Relaxed point defects in La3Pd2Ga (Cmcm)

Each is one defect in a periodic cell, named by the atoms that it adds and removes. Nearby atoms may have rearranged, and its site needn't be the most stable one. Unless it was free, the lattice is the bulk crystal's, which may come from another functional.

One interstitial H atom (Ga4HLa12Pd8), relaxed in r2SCAN with the lattice free:
25
Lattice="-2.3054 16.7524 0 6.9163 -16.7525 4.1096 13.8326 -33.505 0.0001" pbc="T T T"
Ga 6.921 -16.008 0.924
La 13.841 -29.412 0.966
La 11.532 -26.396 1.018
Pd 11.536 -23.343 1.015
Pd 9.23 -21.47 1.015
La 9.23 -18.365 1.019
La 4.616 -9.644 1.021
Pd 4.619 -6.591 1.023
Pd 2.313 -4.718 1.024
La 2.314 -1.613 1.02
Ga 13.837 -32.76 1.114
La 6.924 -12.659 1.072
La 16.269 -31.849 3.074
Pd 16.072 -28.73 3.074
Pd 13.839 -26.874 3.074
La 13.84 -23.869 3.074
La 11.525 -20.906 3.074
Ga 11.539 -17.633 3.074
La 9.103 -15.093 3.074
H 6.924 -13.996 3.074
Pd 9.3 -11.97 3.074
Pd 6.921 -10.157 3.074
La 6.924 -7.125 3.074
La 4.622 -4.153 3.074
Ga 4.622 -0.811 3.074
